Relaxed surfaces of RuB2 (P63/mmc)

Miller indices refer to the conventional cell with roughly a = 2.9 Å, c = 7.3 Å. A slab's termination, or an adsorbate's site, needn't be the most stable one. Unless it was free, the lattice is the bulk crystal's, which may come from another functional.

A (10-10) slab (12 B and 6 Ru atoms), relaxed in RPBE:
18
Lattice="2.9345 0 0 0 7.3026 0 0 0 20.3499" pbc="T T F"
Ru 1.467 1.826 7.335
B 1.467 4.029 7.359
B 1.467 6.925 7.359
B 0 0.368 7.944
B 0 3.283 7.944
Ru 0 5.477 8.107
Ru 0 1.826 9.769
B 0 4.025 9.753
B 0 6.929 9.753
B 1.467 0.373 10.596
B 1.467 3.278 10.596
Ru 1.467 5.477 10.581
Ru 1.467 1.826 12.243
B 1.467 4.019 12.406
B 1.467 6.935 12.406
B 0 0.377 12.991
B 0 3.274 12.991
Ru 0 5.477 13.015

A (10-10) slab with H added as an adsorbate (24 B, 1 H and 12 Ru atoms), relaxed in RPBE with the first 18 atoms held:
37
Lattice="5.8691 0 0 0 7.3026 0 0 0 20.3499" pbc="T T F"
Ru 1.467 1.826 6.085
Ru 4.402 1.826 6.085
B 1.467 4.029 6.109
B 4.402 4.029 6.109
B 1.467 6.925 6.109
B 4.402 6.925 6.109
B 0 0.368 6.694
B 2.935 0.368 6.694
B 0 3.283 6.694
B 2.935 3.283 6.694
Ru 0 5.477 6.857
Ru 2.935 5.477 6.857
Ru 0 1.826 8.519
Ru 2.935 1.826 8.519
B 0 4.025 8.503
B 2.935 4.025 8.503
B 0 6.929 8.503
B 2.935 6.929 8.503
B 1.468 3.277 9.334
B 4.401 3.277 9.334
Ru 1.461 5.48 9.334
Ru 4.409 5.48 9.334
B 1.464 0.372 9.361
B 4.405 0.372 9.361
Ru 1.468 1.841 10.98
Ru 4.401 1.841 10.98
B 1.463 4.008 11.147
B 4.406 4.008 11.147
B 1.423 6.963 11.161
B 4.446 6.963 11.161
B 2.935 0.38 11.688
B 0 3.243 11.746
B 2.935 3.277 11.726
Ru 2.935 5.479 11.729
Ru 0 5.417 11.763
B 0 0.373 12.062
H 0 0.512 13.259

A (10-10) slab with H added as an adsorbate (24 B, 1 H and 12 Ru atoms), relaxed in RPBE with the first 18 atoms held:
37
Lattice="5.8691 0 0 0 7.3026 0 0 0 20.3499" pbc="T T F"
Ru 1.467 1.826 6.085
Ru 4.402 1.826 6.085
B 1.467 4.029 6.109
B 4.402 4.029 6.109
B 1.467 6.925 6.109
B 4.402 6.925 6.109
B 0 0.368 6.694
B 2.935 0.368 6.694
B 0 3.283 6.694
B 2.935 3.283 6.694
Ru 0 5.477 6.857
Ru 2.935 5.477 6.857
Ru 0 1.826 8.519
Ru 2.935 1.826 8.519
B 0 4.025 8.503
B 2.935 4.025 8.503
B 0 6.929 8.503
B 2.935 6.929 8.503
B 1.469 0.372 9.34
B 4.4 0.372 9.34
B 1.469 3.279 9.341
B 4.4 3.279 9.341
Ru 1.477 5.477 9.334
Ru 4.392 5.477 9.334
Ru 1.469 1.825 10.99
Ru 4.4 1.825 10.989
B 1.468 4.018 11.156
B 4.401 4.018 11.156
B 1.468 6.935 11.156
B 4.401 6.935 11.155
B 0 0.384 11.733
B 2.935 0.384 11.736
B 0 3.266 11.733
B 2.935 3.266 11.736
Ru 0 5.477 11.792
Ru 2.935 5.477 11.765
H 0 5.479 13.411

A (10-10) slab with S added as an adsorbate (24 B, 12 Ru and 1 S atoms), relaxed in RPBE with the first 18 atoms held:
37
Lattice="5.8691 0 0 0 7.3026 0 0 0 20.3499" pbc="T T F"
Ru 1.467 1.826 6.085
Ru 4.402 1.826 6.085
B 1.467 4.029 6.109
B 4.402 4.029 6.109
B 1.467 6.925 6.109
B 4.402 6.925 6.109
B 0 0.368 6.694
B 2.935 0.368 6.694
B 0 3.283 6.694
B 2.935 3.283 6.694
Ru 0 5.477 6.857
Ru 2.935 5.477 6.857
Ru 0 1.826 8.519
Ru 2.935 1.826 8.519
B 0 4.025 8.503
B 2.935 4.025 8.503
B 0 6.929 8.503
B 2.935 6.929 8.503
B 4.402 0.368 9.341
B 4.402 3.284 9.341
Ru 1.459 5.477 9.337
Ru 4.413 5.477 9.337
B 1.467 0.374 9.351
B 1.467 3.277 9.351
Ru 1.475 1.826 11.001
Ru 4.342 1.826 10.952
B 1.429 4.039 11.127
B 4.44 4.009 11.143
B 1.429 6.915 11.127
B 4.44 6.945 11.143
B 2.937 0.322 11.682
B 2.937 3.329 11.682
Ru 2.943 5.477 11.714
Ru 5.866 5.477 11.836
B 5.849 0.431 11.943
B 5.849 3.22 11.943
S 0.434 1.825 13.213

A (10-10) slab with S added as an adsorbate (24 B, 12 Ru and 1 S atoms), relaxed in RPBE with the first 18 atoms held:
37
Lattice="5.8691 0 0 0 7.3026 0 0 0 20.3499" pbc="T T F"
Ru 1.467 1.826 6.085
Ru 4.402 1.826 6.085
B 1.467 4.029 6.109
B 4.402 4.029 6.109
B 1.467 6.925 6.109
B 4.402 6.925 6.109
B 0 0.368 6.694
B 2.935 0.368 6.694
B 0 3.283 6.694
B 2.935 3.283 6.694
Ru 0 5.477 6.857
Ru 2.935 5.477 6.857
Ru 0 1.826 8.519
Ru 2.935 1.826 8.519
B 0 4.025 8.503
B 2.935 4.025 8.503
B 0 6.929 8.503
B 2.935 6.929 8.503
B 1.469 0.379 9.345
B 4.4 0.379 9.345
B 1.469 3.273 9.345
B 4.4 3.273 9.345
Ru 1.461 5.477 9.33
Ru 4.408 5.477 9.33
Ru 1.486 1.826 11.007
Ru 4.383 1.826 11.007
B 1.448 4.034 11.102
B 4.421 4.034 11.102
B 1.448 6.919 11.102
B 4.421 6.919 11.102
B 2.935 0.308 11.705
B 2.935 3.343 11.705
Ru 2.935 5.477 11.704
Ru 0 5.477 11.803
B 0 0.37 11.877
B 0 3.282 11.877
S 0 1.826 13.151

A (10-10) slab with S added as an adsorbate (24 B, 12 Ru and 1 S atoms), relaxed in RPBE with the first 18 atoms held:
37
Lattice="5.8691 0 0 0 7.3026 0 0 0 20.3499" pbc="T T F"
Ru 1.467 1.826 6.085
Ru 4.402 1.826 6.085
B 1.467 4.029 6.109
B 4.402 4.029 6.109
B 1.467 6.925 6.109
B 4.402 6.925 6.109
B 0 0.368 6.694
B 2.935 0.368 6.694
B 0 3.283 6.694
B 2.935 3.283 6.694
Ru 0 5.477 6.857
Ru 2.935 5.477 6.857
Ru 0 1.826 8.519
Ru 2.935 1.826 8.519
B 0 4.025 8.503
B 2.935 4.025 8.503
B 0 6.929 8.503
B 2.935 6.929 8.503
B 1.464 0.38 9.344
B 4.405 0.38 9.344
B 1.464 3.276 9.347
B 4.405 3.276 9.347
Ru 1.463 5.478 9.34
Ru 4.406 5.478 9.34
Ru 1.464 1.824 11.006
Ru 4.405 1.824 11.006
B 1.426 6.942 11.088
B 4.444 6.942 11.089
B 1.455 4.008 11.152
B 4.414 4.008 11.152
B 2.935 0.356 11.678
B 2.935 3.256 11.721
Ru 2.935 5.467 11.736
B 0 3.265 11.805
Ru 0.001 5.46 11.795
B 0.001 0.411 12.067
S 0.003 6.881 13.698
